Relaxed crystal structures

Cs4AgGaTe4 (I222), relaxed in r2SCAN:
{"group": "I222", "cell": {"a": 7.876, "b": 15.334, "c": 7.39}, "sites": [["Ga", "2a", 0, 0, 0], ["Ag", "2c", 0, 0, 0.5], ["Te", "8k", 0.1804, 0.0995, 0.2257], ["Cs", "8k", 0.1807, 0.3575, 0.2341]]}

AgGaSnSe4 (I-4), relaxed in r2SCAN:
{"group": "I-4", "cell": {"a": 5.957, "c": 10.85}, "sites": [["Ag", "2a", 0, 0, 0], ["Sn", "2b", 0, 0, 0.5], ["Ga", "2d", 0, 0.5, 0.75], ["Se", "8g", 0.2446, 0.2413, 0.6415]]}

KAg4GaSe4 (P-42m), relaxed in r2SCAN:
{"group": "P-42m", "cell": {"a": 6.872, "c": 6.31}, "sites": [["Ga", "1a", 0, 0, 0], ["K", "1b", 0.5, 0.5, 0.5], ["Ag", "4l", 0.203, 0.5, 0], ["Se", "4n", 0.2012, 0.2012, 0.2321]]}

AgAuGa2Te4 (I-4), relaxed in r2SCAN:
{"group": "I-4", "cell": {"a": 6.308, "c": 12.2}, "sites": [["Ag", "2a", 0, 0, 0], ["Au", "2c", 0, 0.5, 0.25], ["Ga", "2b", 0, 0, 0.5], ["Ga", "2d", 0, 0.5, 0.75], ["Te", "8g", 0.2352, 0.2476, 0.626]]}

K4AgGaS4 (I222), relaxed in r2SCAN:
{"group": "I222", "cell": {"a": 6.693, "b": 12.635, "c": 6.513}, "sites": [["Ga", "2a", 0, 0, 0], ["Ag", "2c", 0, 0, 0.5], ["S", "8k", 0.1922, 0.1045, 0.2135], ["K", "8k", 0.1671, 0.3551, 0.2426]]}
